Relaxed structures from a DFT study of SiH2OCH(CH2N(CH3)2)(CH3) adsorbed on Ni/Si-terminated NiSi(111)

They can include metastable forms and reference structures, such as a clean host or a free molecule. Learned potentials proposed many of the starting structures, and made any amorphous part.

A slab (C5H14NNi42OSi49), relaxed in rev-vdW-DF2 with the first 51 atoms held:
112
Lattice="12.2077 0 0 -3.6401 9.4845 0 0 0 25" pbc="T T F"
Si 10.925 0.632 6
Si 5.643 3.794 6
Si 0.36 6.955 6
Ni 10.224 2.833 6.214
Ni 4.942 5.995 6.214
Ni -0.341 9.156 6.214
Si 5.426 0.475 6.349
Si 0.144 3.637 6.349
Si 7.069 6.798 6.349
Si 1.746 1.488 6.425
Si 8.671 4.65 6.425
Si 3.389 7.811 6.425
Ni 3.874 2.291 6.56
Ni -1.409 5.453 6.56
Ni 5.516 8.614 6.56
Si 8.455 1.331 6.774
Si 3.172 4.492 6.774
Si -2.11 7.654 6.774
Ni 6.365 2.25 7.511
Ni 1.083 5.412 7.511
Ni 8.008 8.573 7.511
Ni -0.119 1.743 7.78
Ni 6.806 4.905 7.78
Ni 1.523 8.066 7.78
Si 9.998 2.662 8.517
Si 4.716 5.824 8.517
Si -0.567 8.985 8.517
Ni 2.372 1.702 8.731
Ni 9.297 4.863 8.731
Ni 4.015 8.025 8.731
Si 6.102 0.357 8.942
Si 4.499 2.505 8.866
Si 0.82 3.518 8.942
Si -0.783 5.667 8.866
Si 7.745 6.68 8.942
Si 6.142 8.828 8.866
Ni 8.229 1.16 9.077
Ni 2.947 4.321 9.077
Ni -2.336 7.483 9.077
Si 0.603 0.2 9.291
Si 7.528 3.361 9.291
Si 2.246 6.522 9.291
Ni 10.721 1.119 10.028
Ni 5.438 4.28 10.028
Ni 0.156 7.441 10.028
Ni 4.236 0.612 10.296
Ni -1.046 3.773 10.296
Ni 5.879 6.934 10.296
Si 2.147 1.531 11.033
Si 9.072 4.692 11.033
Si 3.789 7.854 11.033
Ni 6.73 0.553 11.19
Ni 1.454 3.739 11.218
Ni 8.351 6.894 11.245
Si 8.856 1.351 11.416
Si 3.598 4.56 11.4
Si -0.101 5.537 11.449
Si -1.711 7.687 11.395
Si 5.183 2.368 11.47
Si 6.8 8.711 11.463
Ni 0.38 0.022 11.586
Ni 7.306 3.178 11.596
Ni 2.039 6.364 11.624
Si -0.311 2.241 11.79
Si 6.588 5.387 11.765
Si 1.31 8.555 11.85
Ni 9.784 3.147 12.534
Ni -0.804 9.477 12.579
Ni 4.462 6.334 12.676
Ni 3.274 2.631 12.771
Ni -2.001 5.764 12.823
Ni 4.918 8.957 12.871
Si 6.517 0.375 13.531
Si 1.267 3.494 13.601
Si 8.18 6.595 13.6
Ni 5.73 2.566 13.718
Ni 0.395 5.698 13.67
Ni 7.381 8.875 13.674
Si 0.932 0.1 13.949
Ni 6.431 5.024 13.944
Si 9.511 1.271 14.013
Ni -0.493 1.899 13.988
Si 7.887 3.222 13.959
Si 4.226 4.348 13.987
Si -1.147 7.557 13.955
Si 2.551 6.149 14.056
Ni 1.038 8.304 14.125
Si 4.119 1.083 14.258
Si -1.118 4.091 14.28
Si 5.895 7.289 14.286
H 3.888 9.06 15.585
H 0.864 8.471 15.719
Si 1.919 7.24 16.021
H 7.867 6.413 16.397
N 5.945 7.325 16.409
H 7.887 8.204 16.42
H 5.937 5.224 16.622
H 4.312 5.957 16.598
C 3.936 8.935 16.684
H 6.012 9.396 16.739
C 7.385 7.309 16.809
H 1.097 6.38 16.916
H 7.888 1.573 17.031
C 5.336 6.079 16.959
C 5.363 8.559 17.042
H 6.186 1.057 17.05
O 3.014 7.918 17.09
C 7.205 0.77 17.347
H 7.444 7.286 17.91
H 5.332 6.134 18.06
H 5.448 8.428 18.137
H 7.238 0.671 18.443

A slab (C5H14NNi42OSi49), relaxed in rev-vdW-DF2 with the first 51 atoms held:
112
Lattice="12.2077 0 0 -3.6401 9.4845 0 0 0 25" pbc="T T F"
Si 10.925 0.632 6
Si 5.643 3.794 6
Si 0.36 6.955 6
Ni 10.224 2.833 6.214
Ni 4.942 5.995 6.214
Ni -0.341 9.156 6.214
Si 5.426 0.475 6.349
Si 0.144 3.637 6.349
Si 7.069 6.798 6.349
Si 1.746 1.488 6.425
Si 8.671 4.65 6.425
Si 3.389 7.811 6.425
Ni 3.874 2.291 6.56
Ni -1.409 5.453 6.56
Ni 5.516 8.614 6.56
Si 8.455 1.331 6.774
Si 3.172 4.492 6.774
Si -2.11 7.654 6.774
Ni 6.365 2.25 7.511
Ni 1.083 5.412 7.511
Ni 8.008 8.573 7.511
Ni -0.119 1.743 7.78
Ni 6.806 4.905 7.78
Ni 1.523 8.066 7.78
Si 9.998 2.662 8.517
Si 4.716 5.824 8.517
Si -0.567 8.985 8.517
Ni 2.372 1.702 8.731
Ni 9.297 4.863 8.731
Ni 4.015 8.025 8.731
Si 6.102 0.357 8.942
Si 4.499 2.505 8.866
Si 0.82 3.518 8.942
Si -0.783 5.667 8.866
Si 7.745 6.68 8.942
Si 6.142 8.828 8.866
Ni 8.229 1.16 9.077
Ni 2.947 4.321 9.077
Ni -2.336 7.483 9.077
Si 0.603 0.2 9.291
Si 7.528 3.361 9.291
Si 2.246 6.522 9.291
Ni 10.721 1.119 10.028
Ni 5.438 4.28 10.028
Ni 0.156 7.441 10.028
Ni 4.236 0.612 10.296
Ni -1.046 3.773 10.296
Ni 5.879 6.934 10.296
Si 2.147 1.531 11.033
Si 9.072 4.692 11.033
Si 3.789 7.854 11.033
Ni 8.367 6.884 11.207
Ni 6.721 0.585 11.252
Ni 1.408 3.722 11.293
Si 8.876 1.372 11.439
Si 3.563 4.491 11.424
Si -0.12 5.551 11.41
Si -1.713 7.71 11.388
Si 5.156 2.387 11.477
Si 6.811 8.686 11.51
Ni -3.262 9.476 11.535
Ni 7.3 3.183 11.595
Ni 2.037 6.338 11.583
Si 1.35 8.555 11.735
Si -0.357 2.204 11.821
Si 6.615 5.397 11.792
Ni 4.511 6.292 12.529
Ni 9.743 3.178 12.617
Ni -1.998 5.811 12.789
Ni -0.876 9.42 12.768
Ni 3.259 2.595 12.884
Ni 4.933 8.934 12.863
Si 6.555 0.27 13.636
Ni 0.526 5.646 13.585
Si 8.191 6.647 13.597
Ni 5.711 2.512 13.709
Si 1.201 3.407 13.675
Si 0.81 0.366 13.808
Ni 7.347 8.888 13.76
Si -0.928 7.401 13.947
Ni 1.222 8.13 13.894
Si 7.835 3.246 13.971
Si 4.23 4.392 14.013
Ni 6.419 5.042 13.983
Si 2.633 6.327 13.96
Si 9.428 1.259 14.053
Ni -0.646 2.016 14.06
Si 4.229 0.884 14.24
Si -1.164 4.263 14.321
Si 5.824 7.237 14.28
O -1.456 7.237 15.772
H -2.01 9.181 15.95
N 3.94 0.84 16.321
H 1.97 1.676 16.271
Si -1.574 5.509 16.273
H 3.298 2.851 16.398
H 0.684 8.256 16.427
H 5.573 2.185 16.51
H 6.008 0.454 16.627
C -1.475 8.458 16.597
C 2.945 1.868 16.738
C 5.262 1.21 16.909
H 9.289 5.46 16.928
C -0.046 8.959 16.866
H -0.54 5.439 17.36
H 8.898 7.903 17.592
H 2.852 1.869 17.837
C -2.299 8.245 17.85
H 5.167 1.257 18.007
H 0.128 9.007 17.956
H -2.386 9.206 18.379
H -1.831 7.519 18.532

A slab (C5H14NNi42OSi49), relaxed in rev-vdW-DF2 with the first 51 atoms held:
112
Lattice="12.2077 0 0 -3.6401 9.4845 0 0 0 25" pbc="T T F"
Si 10.925 0.632 6
Si 5.643 3.794 6
Si 0.36 6.955 6
Ni 10.224 2.833 6.214
Ni 4.942 5.995 6.214
Ni -0.341 9.156 6.214
Si 5.426 0.475 6.349
Si 0.144 3.637 6.349
Si 7.069 6.798 6.349
Si 1.746 1.488 6.425
Si 8.671 4.65 6.425
Si 3.389 7.811 6.425
Ni 3.874 2.291 6.56
Ni -1.409 5.453 6.56
Ni 5.516 8.614 6.56
Si 8.455 1.331 6.774
Si 3.172 4.492 6.774
Si -2.11 7.654 6.774
Ni 6.365 2.25 7.511
Ni 1.083 5.412 7.511
Ni 8.008 8.573 7.511
Ni -0.119 1.743 7.78
Ni 6.806 4.905 7.78
Ni 1.523 8.066 7.78
Si 9.998 2.662 8.517
Si 4.716 5.824 8.517
Si -0.567 8.985 8.517
Ni 2.372 1.702 8.731
Ni 9.297 4.863 8.731
Ni 4.015 8.025 8.731
Si 6.102 0.357 8.942
Si 4.499 2.505 8.866
Si 0.82 3.518 8.942
Si -0.783 5.667 8.866
Si 7.745 6.68 8.942
Si 6.142 8.828 8.866
Ni 8.229 1.16 9.077
Ni 2.947 4.321 9.077
Ni -2.336 7.483 9.077
Si 0.603 0.2 9.291
Si 7.528 3.361 9.291
Si 2.246 6.522 9.291
Ni 10.721 1.119 10.028
Ni 5.438 4.28 10.028
Ni 0.156 7.441 10.028
Ni 4.236 0.612 10.296
Ni -1.046 3.773 10.296
Ni 5.879 6.934 10.296
Si 2.147 1.531 11.033
Si 9.072 4.692 11.033
Si 3.789 7.854 11.033
Ni 6.705 0.568 11.245
Ni 1.46 3.722 11.194
Ni 8.375 6.897 11.244
Si 8.853 1.328 11.398
Si 3.581 4.505 11.422
Si -1.693 7.7 11.42
Si 5.163 2.386 11.461
Si -0.106 5.528 11.481
Si 6.827 8.691 11.478
Ni 0.394 0.033 11.608
Ni 7.315 3.168 11.588
Ni 2.021 6.33 11.6
Si -0.305 2.238 11.752
Si 6.611 5.391 11.789
Si 1.313 8.541 11.753
Ni 9.778 3.113 12.541
Ni 4.498 6.296 12.54
Ni -0.831 9.48 12.671
Ni -2.001 5.753 12.816
Ni 3.293 2.606 12.888
Ni 4.947 8.902 12.851
Si 6.549 0.215 13.601
Si 1.266 3.468 13.561
Si 8.2 6.588 13.629
Ni 5.763 2.495 13.672
Ni 0.434 5.659 13.736
Ni 7.379 8.811 13.722
Si 7.885 3.213 13.946
Ni 1.146 8.131 13.92
Si 9.47 1.213 13.974
Ni -0.549 1.859 13.955
Si 4.245 4.399 14.004
Ni 6.445 5.008 13.983
Si 2.585 6.324 13.964
Si -1.07 7.499 13.979
Si -2.7 9.393 14.116
Si 4.258 0.913 14.251
Si -1.125 4.088 14.256
Si 5.834 7.211 14.274
O 1.314 0.637 15.913
Si 0.065 1.931 16.044
H -0.05 8.423 16.331
N 4.227 0.938 16.386
H 6.295 1.429 16.352
H 2.854 2.563 16.513
H 2.3 9.162 16.487
H 4.578 3.006 16.553
H 0.854 3.037 16.693
C 5.635 0.681 16.813
H -2.305 7.492 16.752
C 3.836 2.275 16.9
C -0.239 9.312 16.96
C 1.907 0.07 17.117
H 11.418 1.393 17.161
C -2.447 8.27 17.517
H 8.685 8.458 17.63
H 1.741 0.84 17.892
H 5.69 0.754 17.912
H 3.822 2.262 18.003
H 0.147 9.092 17.973
H -2.055 7.896 18.475

A slab (C5H14NNi42OSi49), relaxed in rev-vdW-DF2 with the first 51 atoms held:
112
Lattice="12.2077 0 0 -3.6401 9.4845 0 0 0 25" pbc="T T F"
Si 10.925 0.632 6
Si 5.643 3.794 6
Si 0.36 6.955 6
Ni 10.224 2.833 6.214
Ni 4.942 5.995 6.214
Ni -0.341 9.156 6.214
Si 5.426 0.475 6.349
Si 0.144 3.637 6.349
Si 7.069 6.798 6.349
Si 1.746 1.488 6.425
Si 8.671 4.65 6.425
Si 3.389 7.811 6.425
Ni 3.874 2.291 6.56
Ni -1.409 5.453 6.56
Ni 5.516 8.614 6.56
Si 8.455 1.331 6.774
Si 3.172 4.492 6.774
Si -2.11 7.654 6.774
Ni 6.365 2.25 7.511
Ni 1.083 5.412 7.511
Ni 8.008 8.573 7.511
Ni -0.119 1.743 7.78
Ni 6.806 4.905 7.78
Ni 1.523 8.066 7.78
Si 9.998 2.662 8.517
Si 4.716 5.824 8.517
Si -0.567 8.985 8.517
Ni 2.372 1.702 8.731
Ni 9.297 4.863 8.731
Ni 4.015 8.025 8.731
Si 6.102 0.357 8.942
Si 4.499 2.505 8.866
Si 0.82 3.518 8.942
Si -0.783 5.667 8.866
Si 7.745 6.68 8.942
Si 6.142 8.828 8.866
Ni 8.229 1.16 9.077
Ni 2.947 4.321 9.077
Ni -2.336 7.483 9.077
Si 0.603 0.2 9.291
Si 7.528 3.361 9.291
Si 2.246 6.522 9.291
Ni 10.721 1.119 10.028
Ni 5.438 4.28 10.028
Ni 0.156 7.441 10.028
Ni 4.236 0.612 10.296
Ni -1.046 3.773 10.296
Ni 5.879 6.934 10.296
Si 2.147 1.531 11.033
Si 9.072 4.692 11.033
Si 3.789 7.854 11.033
Ni 1.443 3.712 11.236
Ni 6.694 0.569 11.276
Ni 8.348 6.891 11.275
Si 8.85 1.36 11.394
Si 3.574 4.492 11.428
Si -1.7 7.674 11.435
Si 5.16 2.381 11.467
Si -0.12 5.523 11.495
Si 6.807 8.706 11.453
Ni 0.377 0.003 11.579
Ni 7.303 3.165 11.569
Ni 2.019 6.328 11.583
Si -0.316 2.226 11.798
Si 6.614 5.378 11.788
Si 1.318 8.53 11.76
Ni 9.781 3.145 12.532
Ni 4.493 6.287 12.537
Ni -0.802 9.464 12.619
Ni 4.914 8.957 12.781
Ni 3.306 2.599 12.9
Ni -2.014 5.765 12.865
Si 1.272 3.428 13.636
Ni 5.794 2.47 13.671
Ni 0.454 5.662 13.713
Si 8.133 6.613 13.671
Ni 7.317 8.827 13.691
Si 6.599 0.18 13.762
Si 0.876 0.001 13.911
Si 7.89 3.258 13.906
Si 2.592 6.387 13.939
Ni 1.122 8.148 13.936
Si 9.505 1.242 13.979
Ni -0.504 1.853 13.993
Si 4.244 4.398 13.989
Ni 6.412 5.048 13.995
Si -1.074 7.521 14.017
Si 4.266 0.908 14.261
Si -1.086 4.064 14.261
Si 5.666 7.301 14.281
O 3.656 9.385 15.929
H 1.924 0.966 16.303
H 6.539 1.733 16.273
Si 4.585 7.976 16.288
N 4.044 1.03 16.355
H 3.174 2.956 16.372
H -0.913 8.851 16.434
H 4.946 2.96 16.513
H 1.427 8.703 16.683
C 2.753 0.413 16.766
C 6.574 0.777 16.826
C 4.032 2.441 16.825
C 5.139 0.257 17.043
H 3.669 7.013 16.989
H 5.593 8.411 17.309
H 2.66 0.459 17.864
H 8.345 1.33 17.936
H 3.936 2.458 17.924
H 4.891 0.272 18.12
C 7.317 0.998 18.133
H 7.351 0.085 18.747
H 6.805 1.782 18.712

A slab (C5H14NNi42OSi49), relaxed in rev-vdW-DF2 with the first 51 atoms held:
112
Lattice="12.2077 0 0 -3.6401 9.4845 0 0 0 25" pbc="T T F"
Si 10.925 0.632 6
Si 5.643 3.794 6
Si 0.36 6.955 6
Ni 10.224 2.833 6.214
Ni 4.942 5.995 6.214
Ni -0.341 9.156 6.214
Si 5.426 0.475 6.349
Si 0.144 3.637 6.349
Si 7.069 6.798 6.349
Si 1.746 1.488 6.425
Si 8.671 4.65 6.425
Si 3.389 7.811 6.425
Ni 3.874 2.291 6.56
Ni -1.409 5.453 6.56
Ni 5.516 8.614 6.56
Si 8.455 1.331 6.774
Si 3.172 4.492 6.774
Si -2.11 7.654 6.774
Ni 6.365 2.25 7.511
Ni 1.083 5.412 7.511
Ni 8.008 8.573 7.511
Ni -0.119 1.743 7.78
Ni 6.806 4.905 7.78
Ni 1.523 8.066 7.78
Si 9.998 2.662 8.517
Si 4.716 5.824 8.517
Si -0.567 8.985 8.517
Ni 2.372 1.702 8.731
Ni 9.297 4.863 8.731
Ni 4.015 8.025 8.731
Si 6.102 0.357 8.942
Si 4.499 2.505 8.866
Si 0.82 3.518 8.942
Si -0.783 5.667 8.866
Si 7.745 6.68 8.942
Si 6.142 8.828 8.866
Ni 8.229 1.16 9.077
Ni 2.947 4.321 9.077
Ni -2.336 7.483 9.077
Si 0.603 0.2 9.291
Si 7.528 3.361 9.291
Si 2.246 6.522 9.291
Ni 10.721 1.119 10.028
Ni 5.438 4.28 10.028
Ni 0.156 7.441 10.028
Ni 4.236 0.612 10.296
Ni -1.046 3.773 10.296
Ni 5.879 6.934 10.296
Si 2.147 1.531 11.033
Si 9.072 4.692 11.033
Si 3.789 7.854 11.033
Ni 6.726 0.557 11.236
Ni 8.372 6.875 11.218
Ni 1.413 3.732 11.279
Si 8.871 1.362 11.423
Si 3.568 4.502 11.407
Si -0.133 5.545 11.442
Si -1.71 7.668 11.399
Si 5.172 2.375 11.479
Si 6.816 8.689 11.482
Ni 0.383 0.002 11.582
Ni 7.309 3.166 11.587
Ni 2.016 6.328 11.564
Si -0.328 2.214 11.78
Si 6.614 5.384 11.791
Si 1.322 8.552 11.82
Ni 4.507 6.297 12.512
Ni -0.801 9.459 12.546
Ni 9.755 3.154 12.636
Ni 3.279 2.622 12.848
Ni 4.929 8.912 12.845
Ni -1.99 5.777 12.877
Si 6.57 0.3 13.628
Ni 0.491 5.64 13.629
Si 8.179 6.605 13.599
Ni 5.707 2.526 13.719
Si 1.242 3.373 13.662
Ni 7.37 8.83 13.714
Si 0.926 0.059 13.948
Si 7.825 3.217 13.944
Si 2.625 6.458 13.857
Si 9.491 1.197 13.985
Ni -0.525 1.851 13.973
Si 4.199 4.421 14.014
Ni 6.404 5.029 13.986
Si -1.066 7.568 13.958
Ni 1.114 8.201 14.111
Si 4.184 0.934 14.184
Si -1.076 4.114 14.287
Si 5.831 7.227 14.269
H 0.936 5.668 15.677
H 8.855 5.177 16.16
H -2.017 6.376 16.236
N -1.423 4.326 16.341
Si 0.509 8.411 16.345
H 9.212 2.893 16.388
H 10.847 2.218 16.65
C 9.816 5.427 16.628
C 0.743 5.708 16.778
H -0.675 9.241 16.752
C 10.183 3.065 16.869
H 0.453 3.6 16.938
C -0.137 4.514 17.113
O 0.106 6.931 17.083
H 1.693 8.949 17.105
H 2.607 4.655 17.184
H 2.733 6.428 17.215
C 2.088 5.578 17.484
H 9.694 5.517 17.72
H 10.043 3.166 17.957
H -0.416 4.548 18.183
H 1.956 5.58 18.578
